Relaxed structures from a DFT study of interstitial H in amorphous Ga-Zn oxide (Ga:Zn = 5:1)

They can include metastable forms and reference structures, such as a clean host or a free molecule. Learned potentials proposed many of the starting structures, and made any amorphous part.

A periodic cell (Ga60HO102Zn12, charge +1), relaxed in HSE06:
175
Lattice="12.7669 0 0 0 12.7669 0 0 0 12.7669" pbc="T T T"
O 5.469 11.534 0.046
O 11.002 3.882 0.202
O 0.821 5.219 0.189
Ga 3.785 7.046 0.23
O 12.259 12.177 0.151
O 7.619 0.512 0.281
O 12.019 9.193 0.291
O 0.569 2.203 0.363
Ga 5.907 9.805 0.353
Ga 11.791 1.138 0.527
Ga 7.177 2.279 0.635
Ga 1.228 8.995 0.64
O 2.702 0.268 0.773
Zn 10.965 10.869 0.816
Ga 1.276 11.813 0.767
O 10.586 6.514 0.898
O 5.914 3.966 1.026
O 4.672 8.578 1
O 7.604 9.76 1.122
O 2.841 3.102 1.237
O 8.096 5.978 1.31
Zn 4.452 12.549 1.348
Zn 8.3 11.827 1.391
O 3.055 6.079 1.61
Ga 1.768 1.615 1.732
Ga 11.469 7.98 1.71
O 0.563 7.641 1.832
Ga 4.528 3.047 1.884
O 1.662 10.302 1.944
Ga 11.231 3.612 1.996
Ga 1.116 5.87 1.96
O 5.241 1.396 2.172
O 11.111 1.784 2.18
Ga 6.692 5.241 2.243
O 10.168 9.336 2.222
O 0.67 0.136 2.251
O 7.909 2.217 2.391
O 12.758 4.343 2.635
Ga 9.629 6.125 2.576
O 10.109 11.942 2.619
Ga 8.192 8.892 2.675
O 5.376 6.435 2.817
Ga 4.922 8.213 2.803
O 9.838 4.338 2.944
O 4.42 11.335 2.986
O 7.203 12.124 3.029
Ga 6.737 1.098 3.26
Ga 3.704 5.62 3.34
O 11.223 6.97 3.302
Ga 2.818 10.495 3.349
O 6.357 9.15 3.368
O 4.341 3.885 3.533
O 8.495 7.253 3.546
Ga 10.458 0.734 3.59
O 1.592 2.106 3.649
O 1.814 5.49 3.696
Ga 6.046 10.92 3.746
O 7.032 4.297 3.793
O 3.454 8.782 3.774
Ga 10.267 10.504 3.816
Ga 8.634 3.295 3.927
Ga 0.944 0.376 4.01
Ga 0.777 3.723 4.234
O 8.682 9.643 4.423
O 1.966 11.706 4.587
O 11.995 0.42 4.656
O 9.213 1.605 4.653
Ga 11.753 7.882 4.742
O 11.723 9.746 4.725
O 6.257 1.742 4.921
Ga 5.566 3.527 4.891
O 3.773 6.32 5.124
O 11.987 3.146 5.258
Ga 8.699 7.955 5.352
O 10.025 11.568 5.444
Ga 1.957 6.091 5.534
O 0.547 7.329 5.512
O 6.56 11.067 5.513
O 9.109 4.115 5.616
Zn 3.791 8.386 5.682
O 1.609 4.312 5.877
O 10.405 7.445 5.958
O 3.768 10.318 6.138
Ga 8.399 10.963 6.137
Ga 12.129 1.446 6.218
O 4.145 2.559 6.207
O 7.45 7.053 6.307
Ga 11.658 10.953 6.319
Ga 10.693 3.804 6.385
O 6.092 4.41 6.394
Ga 2.204 11.216 6.375
Zn 7.885 5.175 6.6
Zn 5.15 6.02 6.565
Zn 8.623 1.367 6.683
Ga 5.555 1.486 6.698
O 1.172 1.607 6.699
O 0.743 10.146 6.711
Ga 2.458 2.942 6.821
Ga 5.307 10.982 6.826
O 2.485 7.551 7.139
O 5.048 7.928 7.076
Ga 0.85 8.359 7.069
O 8.414 9.313 7.066
O 12.202 12.539 7.21
O 10.594 2.043 7.283
O 8.146 12.299 7.427
O 5.04 12.673 7.471
O 7.004 2.061 7.635
Ga 10.96 6.89 7.641
Ga 6.779 8.363 7.591
O 11.099 5.061 7.656
O 2.472 12.329 7.776
O 10.867 10.331 7.867
O 12.414 7.751 8.23
O 6.058 10.102 8.244
Ga 0.897 0.318 8.297
O 4.577 5.708 8.434
O 2.484 3.608 8.517
O 8.074 4.859 8.546
Zn 6.554 3.671 8.603
Ga 3.693 7.317 8.581
Ga 9.555 9.329 8.736
O 9.688 7.44 8.87
Ga 3.966 12.489 9.037
Ga 10.978 1.55 9.14
Ga 7.505 11.854 9.101
O 7.003 7.554 9.215
O 0.047 1.649 9.253
H 0.387 8.661 9.364
Ga 11.551 11.188 9.395
Zn 10.958 4.525 9.49
Ga 3.557 4.682 9.575
Ga 8.346 6.306 9.575
O 0.544 11.63 9.593
Zn 1.067 3.213 9.729
O 8.396 10.348 9.733
O 2.505 6.249 9.826
O 3.455 10.844 9.805
O 10.528 12.663 9.825
O 3.405 1.171 9.867
O 10.052 2.875 9.937
O 4.443 8.309 9.932
O 1.223 8.809 9.879
Ga 5.163 10.04 9.953
O 5.748 11.909 10.02
O 5.232 3.753 10.161
O 10.975 9.678 10.251
Ga 1.759 10.536 10.425
O 7.877 0.284 10.487
O 12.585 4.381 10.536
Ga 5.952 7.435 10.77
Ga 4.239 2.312 10.943
Ga 1.358 7.162 10.85
O 2.772 3.54 11.171
O 9.987 5.335 11.151
O 7.48 6.205 11.267
O 12.337 7.011 11.313
Ga 9.434 0.035 11.413
O 6.315 9.247 11.388
Ga 11.199 8.441 11.519
Zn 8.444 9.752 11.615
Ga 6.356 0.053 11.681
Ga 9.72 3.22 11.736
Zn 6.306 4.609 11.771
O 4.976 6.277 11.874
O 9.423 8.111 11.871
Ga 11.878 5.279 12.022
O 5.468 1.653 12.108
O 10.294 1.431 12.233
O 7.947 3.4 12.172
O 1.618 10.488 12.222
O 2.252 7.829 12.333
Ga 9.009 6.382 12.45
O 9.401 11.285 12.47
Ga 1.667 3.641 12.63

A periodic cell (Ga60HO102Zn12, charge +1), relaxed in r2SCAN:
175
Lattice="12.7669 0 0 0 12.7669 0 0 0 12.7669" pbc="T T T"
O 5.475 11.539 0.051
O 12.258 12.182 0.127
O 10.995 3.923 0.198
O 0.818 5.207 0.208
Ga 3.738 7.024 0.2
O 7.669 0.496 0.263
O 12.004 9.226 0.332
O 0.572 2.209 0.361
Ga 5.885 9.8 0.355
Ga 11.805 1.144 0.524
Ga 7.168 2.268 0.623
Ga 1.232 8.982 0.594
O 2.703 0.279 0.686
Ga 1.291 11.801 0.681
O 10.572 6.574 0.916
Zn 10.971 10.902 0.855
O 5.906 3.977 1.033
O 4.645 8.565 0.979
O 7.605 9.768 1.099
O 2.844 3.096 1.248
O 8.087 5.996 1.307
Zn 4.435 12.568 1.322
Zn 8.302 11.807 1.387
O 3.036 6.081 1.624
Ga 1.777 1.598 1.722
O 0.571 7.656 1.828
Ga 11.484 8.008 1.776
Ga 4.525 3.067 1.911
O 1.685 10.304 1.871
Ga 11.231 3.62 1.991
Ga 1.1 5.876 1.976
O 0.711 0.103 2.236
O 5.228 1.399 2.181
O 11.121 1.788 2.18
Ga 6.674 5.268 2.249
O 10.149 9.343 2.23
O 7.911 2.209 2.381
O 12.759 4.34 2.641
Ga 9.632 6.145 2.589
O 10.109 11.943 2.599
Ga 8.163 8.902 2.661
Ga 4.877 8.208 2.793
O 9.833 4.35 2.946
O 5.348 6.435 2.866
O 4.372 11.358 2.966
O 7.194 12.117 3.015
Ga 6.732 1.096 3.261
O 6.319 9.162 3.338
Ga 2.777 10.489 3.331
Ga 3.65 5.642 3.394
O 11.234 6.993 3.357
O 8.462 7.258 3.538
Ga 10.457 0.735 3.585
O 4.298 3.897 3.562
O 1.583 2.101 3.651
O 1.754 5.57 3.748
Ga 5.996 10.933 3.717
O 7.012 4.301 3.794
O 3.409 8.777 3.772
Ga 10.266 10.496 3.811
Ga 8.616 3.297 3.917
Ga 0.943 0.364 4.005
Ga 0.773 3.731 4.249
O 8.643 9.671 4.397
O 9.208 1.602 4.65
O 1.907 11.652 4.603
O 11.989 0.392 4.654
O 11.74 9.753 4.719
Ga 11.795 7.878 4.832
O 6.276 1.75 4.928
Ga 5.546 3.531 4.899
O 11.966 3.121 5.242
O 3.714 6.32 5.179
Ga 8.644 7.963 5.329
O 10.023 11.566 5.429
O 6.508 11.11 5.485
O 9.078 4.105 5.619
Ga 1.868 6.133 5.648
Zn 3.71 8.361 5.694
O 0.402 7.26 5.825
O 1.604 4.298 5.888
O 10.342 7.497 5.963
Ga 8.349 11.007 6.049
Ga 12.11 1.42 6.218
O 4.139 2.532 6.202
O 3.743 10.287 6.154
O 7.396 7.041 6.285
Ga 11.664 10.909 6.31
Ga 10.675 3.785 6.37
O 6.068 4.401 6.418
Ga 2.16 11.16 6.397
Zn 7.859 5.178 6.599
Zn 5.081 5.986 6.598
Zn 8.623 1.383 6.678
Ga 5.569 1.484 6.705
O 1.152 1.59 6.703
Ga 2.454 2.927 6.821
O 0.715 10.088 6.806
Ga 5.284 10.965 6.829
O 8.31 9.331 6.968
O 4.978 7.914 7.09
O 2.449 7.483 7.195
O 12.175 12.5 7.235
O 10.582 2.026 7.286
O 8.164 12.3 7.401
O 5.073 12.664 7.484
O 11.086 5.046 7.638
Ga 10.925 6.867 7.596
Ga 6.7 8.323 7.568
Ga 0.91 8.416 7.609
O 7.018 2.061 7.651
O 2.486 12.332 7.75
O 10.812 10.283 7.858
O 6.071 10.087 8.237
Ga 0.908 0.316 8.296
O 12.23 7.752 8.444
O 2.503 3.604 8.516
O 8.078 4.858 8.542
O 4.636 5.718 8.506
Ga 9.38 9.302 8.531
Zn 6.552 3.674 8.617
Ga 3.674 7.314 8.637
O 9.621 7.464 8.803
Ga 3.97 12.508 9.017
Ga 7.554 11.88 9.093
Ga 10.981 1.544 9.153
O 7.007 7.582 9.214
O 0.052 1.65 9.255
Ga 11.578 11.197 9.31
H 11.803 8.779 9.407
Zn 10.936 4.525 9.473
O 1.551 8.785 9.524
Ga 3.578 4.669 9.602
Ga 8.341 6.311 9.574
O 0.569 11.627 9.565
Zn 1.076 3.224 9.714
O 8.526 10.379 9.725
O 3.437 1.199 9.85
O 2.503 6.212 9.829
O 3.511 10.891 9.815
O 10.555 12.631 9.836
O 10.036 2.872 9.932
O 4.465 8.315 9.973
Ga 5.185 10.048 9.952
O 5.824 11.895 10.029
O 11.453 9.471 10.132
O 5.264 3.738 10.187
Ga 1.79 10.444 10.311
O 7.924 0.324 10.467
O 12.57 4.363 10.507
Ga 1.356 7.307 10.681
Ga 5.955 7.427 10.779
Ga 4.267 2.303 10.971
O 10 5.373 11.128
O 2.797 3.536 11.182
O 7.482 6.218 11.274
O 12.39 7.033 11.326
Ga 9.453 0.037 11.429
O 6.361 9.254 11.393
Ga 11.217 8.412 11.613
Zn 8.398 9.751 11.616
Ga 6.391 0.037 11.672
Ga 9.723 3.231 11.738
Zn 6.306 4.616 11.788
O 9.431 8.136 11.804
O 4.975 6.257 11.882
Ga 11.929 5.285 11.994
O 5.503 1.636 12.136
O 1.563 10.449 12.122
O 10.312 1.445 12.23
O 7.948 3.41 12.175
O 2.233 7.826 12.266
O 9.435 11.25 12.436
Ga 9.018 6.397 12.45
Ga 1.683 3.646 12.635

A periodic cell (Ga60HO102Zn12, charge +1), relaxed in HSE06:
175
Lattice="12.7669 0 0 0 12.7669 0 0 0 12.7669" pbc="T T T"
O 5.494 11.542 0.056
O 12.26 12.187 0.148
O 7.679 0.5 0.249
O 11.015 3.914 0.208
O 0.826 5.189 0.222
Ga 3.749 7.039 0.209
O 12.004 9.218 0.337
O 0.582 2.201 0.365
Ga 5.897 9.802 0.352
Ga 11.808 1.151 0.522
Ga 7.18 2.269 0.612
Ga 1.229 8.982 0.601
O 2.701 0.268 0.697
Ga 1.291 11.798 0.688
O 10.564 6.587 0.927
Zn 10.97 10.9 0.858
O 5.908 3.981 1.028
O 4.66 8.574 0.985
O 7.612 9.766 1.097
O 2.851 3.082 1.249
O 8.087 5.991 1.297
Zn 4.437 12.562 1.325
Zn 8.299 11.814 1.388
O 3.042 6.093 1.624
Ga 1.779 1.589 1.725
O 0.567 7.65 1.825
Ga 11.483 8.01 1.784
Ga 4.532 3.069 1.902
O 1.694 10.3 1.872
Ga 11.234 3.621 1.999
Ga 1.105 5.876 1.977
O 0.723 0.097 2.244
O 5.231 1.405 2.169
O 11.123 1.789 2.178
Ga 6.675 5.269 2.242
O 10.159 9.353 2.241
O 7.903 2.212 2.373
Ga 9.632 6.148 2.581
O 10.105 11.944 2.617
O 12.754 4.343 2.657
Ga 8.175 8.912 2.66
Ga 4.89 8.213 2.795
O 9.833 4.354 2.94
O 5.351 6.44 2.861
O 4.372 11.364 2.977
O 7.182 12.127 3.01
Ga 6.727 1.104 3.251
O 6.328 9.175 3.324
Ga 2.782 10.492 3.333
Ga 3.653 5.645 3.387
O 11.228 7.005 3.364
O 4.311 3.906 3.546
O 8.468 7.267 3.524
Ga 10.458 0.741 3.581
O 1.576 2.092 3.651
O 1.762 5.558 3.735
Ga 5.998 10.938 3.716
O 7.018 4.296 3.779
O 3.429 8.79 3.772
Ga 10.267 10.5 3.825
Ga 8.622 3.3 3.91
Ga 0.938 0.357 4.008
Ga 0.768 3.718 4.25
O 8.647 9.665 4.399
O 9.205 1.606 4.638
O 1.904 11.648 4.605
O 11.986 0.407 4.651
O 11.733 9.753 4.736
Ga 11.797 7.88 4.839
O 6.253 1.748 4.914
Ga 5.55 3.529 4.88
O 3.695 6.327 5.17
O 11.968 3.124 5.261
Ga 8.653 7.959 5.317
O 10.018 11.551 5.448
O 6.507 11.109 5.481
O 9.081 4.1 5.615
Ga 1.858 6.126 5.625
Zn 3.697 8.366 5.701
O 0.415 7.263 5.81
O 1.603 4.295 5.875
O 10.344 7.5 5.966
Ga 8.343 11.004 6.058
Ga 12.108 1.421 6.22
O 4.126 2.536 6.199
O 3.739 10.294 6.158
O 7.414 7.05 6.283
Ga 11.656 10.897 6.33
Ga 10.67 3.782 6.377
O 6.055 4.409 6.388
Ga 2.154 11.153 6.397
Zn 7.843 5.172 6.579
Zn 5.051 5.977 6.59
Zn 8.617 1.38 6.683
Ga 5.548 1.487 6.692
O 1.145 1.59 6.71
Ga 2.443 2.927 6.819
O 0.714 10.082 6.813
Ga 5.28 10.974 6.821
O 8.304 9.336 6.972
O 4.981 7.903 7.077
O 2.449 7.492 7.204
O 12.173 12.497 7.223
O 10.58 2.022 7.291
O 8.149 12.296 7.406
O 5.052 12.669 7.473
O 6.997 2.065 7.631
O 11.065 5.048 7.642
Ga 10.919 6.866 7.598
Ga 6.693 8.325 7.552
Ga 0.911 8.414 7.62
O 2.469 12.322 7.754
O 10.81 10.285 7.883
O 6.054 10.084 8.223
Ga 0.891 0.301 8.291
O 12.223 7.752 8.431
O 2.495 3.602 8.514
O 8.058 4.864 8.53
O 4.616 5.711 8.492
Ga 9.37 9.3 8.526
Zn 6.552 3.664 8.621
Ga 3.677 7.31 8.634
O 9.61 7.464 8.8
Ga 3.957 12.506 9.009
Ga 7.557 11.872 9.1
Ga 10.979 1.54 9.159
O 6.988 7.592 9.203
O 0.046 1.633 9.254
Ga 11.567 11.192 9.338
H 11.797 8.796 9.427
Zn 10.951 4.526 9.482
Ga 8.307 6.324 9.54
O 1.538 8.787 9.539
Ga 3.566 4.666 9.591
O 0.559 11.617 9.567
Zn 1.083 3.193 9.725
O 8.522 10.37 9.723
O 3.46 1.199 9.847
O 2.516 6.217 9.844
O 3.509 10.898 9.823
O 10.553 12.632 9.848
O 10.049 2.873 9.939
Ga 5.183 10.05 9.939
O 4.468 8.319 9.96
O 5.83 11.886 10.024
O 11.456 9.463 10.149
O 5.255 3.749 10.188
Ga 1.788 10.446 10.318
O 7.923 0.315 10.467
O 12.585 4.352 10.51
Ga 1.371 7.311 10.693
Ga 5.956 7.443 10.78
Ga 4.274 2.308 10.965
O 2.793 3.523 11.183
O 10.029 5.355 11.16
O 7.497 6.223 11.252
O 12.408 7.022 11.336
Ga 9.443 0.048 11.443
O 6.356 9.258 11.39
Ga 11.23 8.391 11.623
Zn 8.414 9.746 11.619
Ga 6.391 0.038 11.666
Ga 9.738 3.244 11.743
Zn 6.315 4.628 11.789
O 9.444 8.129 11.805
O 4.995 6.285 11.896
Ga 11.947 5.268 11.993
O 5.516 1.641 12.12
O 1.555 10.449 12.127
O 10.318 1.451 12.228
O 7.961 3.413 12.176
O 2.24 7.832 12.278
Ga 9.026 6.393 12.443
O 9.437 11.258 12.438
Ga 1.694 3.635 12.644

A periodic cell (Ga60HO102Zn12, charge -1), relaxed in r2SCAN:
175
Lattice="12.7669 0 0 0 12.7669 0 0 0 12.7669" pbc="T T T"
Zn 11.291 10.977 0.064
O 5.448 11.533 0.057
O 11.042 3.805 0.212
O 0.82 5.195 0.238
Ga 3.698 7.074 0.186
O 11.948 9.142 0.221
O 7.658 0.477 0.291
O 2.779 0.344 0.394
O 0.625 2.2 0.45
Ga 5.896 9.806 0.383
Ga 11.795 1.245 0.567
Ga 7.206 2.252 0.604
Ga 1.185 8.972 0.562
Ga 1.496 11.815 0.775
O 12.455 12.323 0.764
O 10.576 6.495 0.937
O 5.94 4.014 1.015
O 4.604 8.602 0.983
O 2.946 3.102 1.139
O 7.609 9.74 1.099
O 8.067 6.038 1.342
Zn 4.395 12.581 1.322
Zn 8.436 11.806 1.411
O 2.997 6.152 1.626
Ga 1.937 1.6 1.713
Ga 11.403 8.033 1.742
O 0.506 7.69 1.813
O 1.773 10.242 1.839
Ga 4.579 3.101 1.895
Ga 11.191 3.664 2.036
Ga 1.056 5.928 1.989
O 5.184 1.408 2.205
O 11.089 1.837 2.202
Ga 6.655 5.313 2.264
O 10.071 9.271 2.297
O 7.884 2.207 2.377
Ga 9.623 6.17 2.641
O 1.697 12.751 2.586
O 12.645 4.501 2.683
Ga 8.17 8.888 2.694
O 10.018 11.969 2.67
O 5.322 6.483 2.85
Ga 4.819 8.267 2.807
O 9.759 4.359 2.937
O 4.38 11.406 2.986
O 7.179 12.1 2.996
Ga 6.714 1.065 3.231
O 6.315 9.165 3.325
Ga 3.639 5.671 3.374
O 11.22 7.008 3.361
Ga 2.72 10.652 3.38
O 1.543 2.32 3.508
O 4.291 3.925 3.535
Ga 10.472 0.725 3.591
O 8.433 7.237 3.61
O 1.757 5.588 3.74
Ga 5.995 10.931 3.728
O 6.971 4.298 3.777
O 3.425 8.905 3.836
Ga 10.274 10.511 3.799
Ga 8.572 3.283 3.909
Ga 0.742 3.838 4.232
Ga 1.216 0.591 4.273
O 12.091 0.454 4.485
O 8.653 9.663 4.467
O 9.209 1.612 4.645
O 11.731 9.768 4.742
Ga 11.813 7.902 4.819
O 1.923 11.632 4.792
O 6.293 1.738 4.905
Ga 5.526 3.519 4.883
O 11.952 3.172 5.234
O 3.733 6.356 5.156
Ga 8.698 7.963 5.395
O 6.507 11.055 5.505
O 10.043 11.58 5.47
O 9.034 4.11 5.587
Ga 1.899 6.18 5.666
O 0.492 7.355 5.724
Zn 3.718 8.397 5.728
O 1.589 4.354 5.901
O 10.404 7.468 5.995
Ga 12.126 1.41 6.089
O 1.282 1.53 6.114
O 4.158 2.523 6.124
Ga 8.394 10.944 6.099
Ga 10.614 3.74 6.342
O 7.433 7.036 6.332
O 6.059 4.399 6.394
O 3.726 10.245 6.382
Ga 11.66 10.888 6.375
Zn 5.14 6.027 6.543
Ga 2.137 11.111 6.53
Zn 8.59 1.316 6.625
Zn 7.857 5.164 6.62
Ga 5.568 1.456 6.671
Ga 2.445 2.895 6.684
O 0.693 10.035 6.91
Ga 5.304 10.963 6.862
O 5.038 7.91 7.103
O 8.403 9.302 7.073
O 12.284 12.541 7.061
O 10.55 1.97 7.181
O 2.474 7.49 7.207
O 8.088 12.28 7.392
O 5.03 12.67 7.483
O 6.995 2.055 7.624
O 10.968 4.948 7.65
Ga 10.954 6.789 7.626
Ga 6.769 8.347 7.612
Ga 0.871 8.354 7.668
O 2.445 12.437 7.774
O 10.862 10.373 7.947
O 6.096 10.096 8.274
Ga 0.8 0.135 8.36
O 2.49 3.47 8.433
O 4.601 5.644 8.43
O 12.464 7.242 8.424
Zn 6.468 3.661 8.58
O 8.006 4.808 8.551
Ga 3.71 7.274 8.615
Ga 9.558 9.279 8.723
O 9.619 7.36 8.796
Ga 10.925 1.532 9.015
O 0.03 1.663 9.012
Ga 3.95 12.504 9.043
Ga 7.516 11.831 9.098
O 6.984 7.544 9.246
Zn 11.039 4.506 9.49
Ga 3.53 4.599 9.517
O 0.543 11.509 9.536
Ga 8.307 6.265 9.555
O 1.466 8.759 9.559
O 10.411 12.669 9.649
Zn 1.103 3.128 9.709
Ga 11.493 11.094 9.683
O 2.515 6.165 9.816
O 8.429 10.346 9.759
O 3.479 10.847 9.775
O 3.413 1.161 9.922
O 10.074 2.864 9.893
O 4.454 8.285 9.965
Ga 5.171 10.028 9.965
O 5.762 11.895 10.044
O 10.931 9.387 10.136
O 5.206 3.714 10.187
Ga 1.787 10.392 10.337
O 7.861 0.319 10.465
O 12.614 4.247 10.582
Ga 1.287 7.228 10.612
Ga 5.952 7.418 10.813
Ga 4.229 2.278 11.028
O 2.729 3.496 11.13
O 10.027 5.278 11.186
Ga 9.445 0.025 11.327
O 7.468 6.131 11.267
O 12.357 6.931 11.316
H 11.688 11.496 11.298
O 6.319 9.237 11.412
Ga 11.129 8.265 11.493
Ga 6.378 0.022 11.701
Ga 9.756 3.206 11.699
Zn 8.421 9.719 11.653
Zn 6.273 4.584 11.777
O 4.967 6.276 11.924
O 9.348 8.036 11.878
Ga 11.923 5.223 12.045
O 1.475 10.48 12.131
O 10.37 1.383 12.17
O 5.53 1.661 12.15
O 7.99 3.389 12.169
O 2.177 7.818 12.214
O 9.398 11.288 12.431
Ga 8.988 6.312 12.48
Ga 1.677 3.645 12.629

A periodic cell (Ga60HO102Zn12, charge -1), relaxed in HSE06:
175
Lattice="12.7669 0 0 0 12.7669 0 0 0 12.7669" pbc="T T T"
Zn 11.3 10.967 0.05
O 5.465 11.534 0.056
O 11.054 3.805 0.215
O 0.825 5.177 0.243
Ga 3.711 7.084 0.199
O 11.948 9.131 0.22
O 7.658 0.482 0.288
O 2.774 0.329 0.415
Ga 5.907 9.807 0.379
O 0.629 2.192 0.45
Ga 11.797 1.243 0.568
Ga 7.214 2.253 0.6
Ga 1.182 8.971 0.573
Ga 1.487 11.809 0.787
O 12.452 12.322 0.761
O 5.938 4.016 1.012
O 10.563 6.508 0.95
O 4.621 8.606 0.989
O 2.947 3.087 1.144
O 7.616 9.735 1.093
O 8.065 6.024 1.335
Zn 4.402 12.573 1.321
Zn 8.442 11.816 1.414
O 3.001 6.158 1.626
Ga 1.933 1.591 1.717
Ga 11.399 8.034 1.747
O 0.5 7.682 1.809
O 1.774 10.24 1.847
Ga 4.582 3.1 1.887
Ga 11.194 3.666 2.035
Ga 1.057 5.925 1.987
O 5.191 1.412 2.19
O 11.091 1.84 2.199
Ga 6.654 5.31 2.26
O 10.078 9.28 2.311
O 7.878 2.214 2.375
Ga 9.623 6.172 2.636
O 1.675 12.75 2.59
O 12.644 4.5 2.69
Ga 8.181 8.898 2.692
O 10.01 11.973 2.697
O 5.322 6.484 2.845
Ga 4.835 8.27 2.809
O 9.764 4.363 2.934
O 4.381 11.409 2.994
O 7.169 12.109 2.995
Ga 6.711 1.072 3.224
O 6.325 9.179 3.311
Ga 3.64 5.671 3.369
O 11.214 7.02 3.365
Ga 2.727 10.65 3.382
O 1.541 2.313 3.511
O 4.306 3.933 3.522
Ga 10.473 0.735 3.591
O 8.438 7.245 3.594
O 1.761 5.575 3.728
Ga 5.999 10.936 3.728
O 6.976 4.294 3.768
O 3.445 8.912 3.835
Ga 10.271 10.514 3.816
Ga 8.578 3.289 3.905
Ga 0.741 3.829 4.23
Ga 1.206 0.587 4.275
O 12.084 0.469 4.493
O 8.652 9.658 4.472
O 9.207 1.619 4.64
Ga 11.813 7.904 4.824
O 11.724 9.768 4.758
O 1.927 11.633 4.79
O 6.271 1.734 4.895
Ga 5.53 3.516 4.872
O 3.715 6.362 5.146
O 11.96 3.175 5.255
Ga 8.699 7.96 5.382
O 6.506 11.052 5.504
O 10.035 11.564 5.49
O 9.042 4.111 5.585
Ga 1.89 6.176 5.647
O 0.5 7.357 5.71
Zn 3.71 8.402 5.733
O 1.592 4.353 5.89
O 10.399 7.469 5.991
Ga 12.131 1.413 6.098
O 1.282 1.53 6.114
O 4.153 2.531 6.124
Ga 8.387 10.937 6.112
Ga 10.615 3.742 6.348
O 7.444 7.043 6.327
O 6.05 4.407 6.371
O 3.725 10.253 6.379
Ga 11.652 10.881 6.389
Zn 5.113 6.021 6.536
Ga 2.135 11.111 6.524
Zn 8.587 1.313 6.63
Zn 7.845 5.162 6.603
Ga 5.552 1.456 6.661
Ga 2.441 2.897 6.68
O 0.696 10.035 6.913
Ga 5.303 10.968 6.858
O 5.04 7.904 7.092
O 8.397 9.304 7.083
O 12.285 12.536 7.057
O 10.556 1.972 7.188
O 2.471 7.495 7.212
O 8.074 12.276 7.399
O 5.013 12.672 7.473
O 6.98 2.056 7.606
Ga 10.94 6.793 7.622
Ga 6.765 8.346 7.603
O 10.96 4.955 7.651
Ga 0.876 8.359 7.676
O 2.433 12.422 7.783
O 10.864 10.365 7.962
O 6.083 10.092 8.265
Ga 0.788 0.112 8.365
O 2.482 3.471 8.429
O 4.58 5.641 8.416
O 12.442 7.27 8.406
O 7.997 4.817 8.541
Zn 6.476 3.654 8.581
Ga 3.711 7.272 8.61
Ga 9.551 9.28 8.729
O 9.612 7.363 8.8
Ga 10.928 1.531 9.021
O 0.03 1.642 9.016
Ga 3.945 12.499 9.04
Ga 7.517 11.827 9.106
O 6.968 7.545 9.238
Zn 11.034 4.507 9.492
Ga 3.52 4.599 9.506
Ga 8.286 6.276 9.538
O 0.536 11.494 9.543
O 1.463 8.757 9.573
Zn 1.108 3.103 9.714
Ga 11.486 11.09 9.69
O 10.411 12.671 9.653
O 2.523 6.167 9.826
O 8.418 10.338 9.76
O 3.48 10.854 9.795
O 3.432 1.163 9.913
O 10.082 2.86 9.901
O 4.456 8.287 9.952
Ga 5.171 10.029 9.958
O 5.767 11.893 10.036
O 5.199 3.726 10.182
O 10.912 9.398 10.162
Ga 1.788 10.39 10.349
O 7.865 0.306 10.471
O 12.617 4.237 10.571
Ga 1.309 7.234 10.632
Ga 5.949 7.43 10.811
Ga 4.24 2.284 11.013
O 2.728 3.483 11.131
O 10.045 5.273 11.204
Ga 9.45 0.028 11.33
O 7.477 6.136 11.254
O 12.373 6.923 11.315
H 11.695 11.533 11.296
O 6.31 9.24 11.407
Ga 11.138 8.249 11.492
Ga 6.381 0.025 11.699
Ga 9.765 3.21 11.705
Zn 8.441 9.716 11.657
Zn 6.28 4.596 11.779
O 4.979 6.298 11.931
O 9.359 8.027 11.878
Ga 11.941 5.206 12.031
O 5.538 1.667 12.132
O 1.469 10.475 12.141
O 10.376 1.385 12.17
O 8 3.389 12.173
O 2.187 7.823 12.231
O 9.406 11.296 12.432
Ga 8.992 6.308 12.479
Ga 1.687 3.632 12.636
